Relaxed structures from a DFT study of the aqueous cleavage of the Ga-O bond of Ga(OH)2(H2O)-OSn(OH)3 (a cluster model of an oxide of In, Ga, Zn or Sn, such as IGZO or ITO) by OH⁻; 3 further explicit waters, hydrolysis

They can include metastable forms and fragments. Learned potentials proposed many of the starting structures.

The reactants' complex (1 Ga, 14 H, 11 O and 1 Sn atoms, charge -1, singlet), relaxed in B3LYP-D4 in a continuum of water:
27
pbc="F F F"
O -1.849 -1.819 -0.177
Sn 0.086 -1.28 0.272
O 0.725 -3.175 -0.137
O -0.102 -1.391 2.31
O -0.765 0.692 0.44
Ga 0.196 2.285 -0.042
O 1.68 2.232 1.056
O -0.866 3.773 0.13
O 1.958 -0.45 0.423
O 0.516 1.912 -1.846
O 0.291 -0.711 -1.905
O -2.15 -1.484 -2.805
O 0.679 1.029 3.446
H -2.012 -2.737 0.093
H 1.684 -3.239 -0.008
H 0.431 -2.121 2.662
H 2.035 1.326 0.902
H -0.949 4.042 1.057
H 1.34 2.3 -2.176
H 2.438 -0.544 -0.414
H -1.698 0.693 0.173
H -0.54 -0.927 -2.404
H 0.417 0.289 -1.984
H -2.749 -0.742 -2.981
H -2.211 -1.645 -1.822
H 0.405 0.161 3.065
H 1.012 1.531 2.671

The products' complex (1 Ga, 14 H, 11 O and 1 Sn atoms, charge -1, singlet), relaxed in B3LYP-D4 in a continuum of water:
27
pbc="F F F"
O -1.475 0.089 -0.593
Sn -0.181 1.843 -0.154
O -1.494 2.115 1.41
O 0.94 3.545 -0.05
O 1.105 0.721 0.97
Ga 0.948 -2.48 -0.218
O 1.02 -1.585 -1.88
O 0.989 -4.321 -0.392
O -1.331 2.656 -1.625
O -0.717 -2.055 0.574
O 1.047 0.955 -1.766
O 2.319 -1.767 0.787
O -1.45 -0.352 2.76
H -2.4 0.262 -0.351
H -1.212 2.853 1.972
H 1.65 3.437 0.603
H 0.307 -1.865 -2.475
H 1.768 -4.614 -0.888
H -1.364 -2.77 0.474
H -1.165 3.61 -1.674
H 0.709 0.575 1.844
H 0.785 1.282 -2.642
H 1.025 -0.085 -1.82
H 2.071 -0.822 0.897
H -1.213 -0.789 -0.129
H -1.514 0.526 2.316
H -1.167 -0.967 2.05
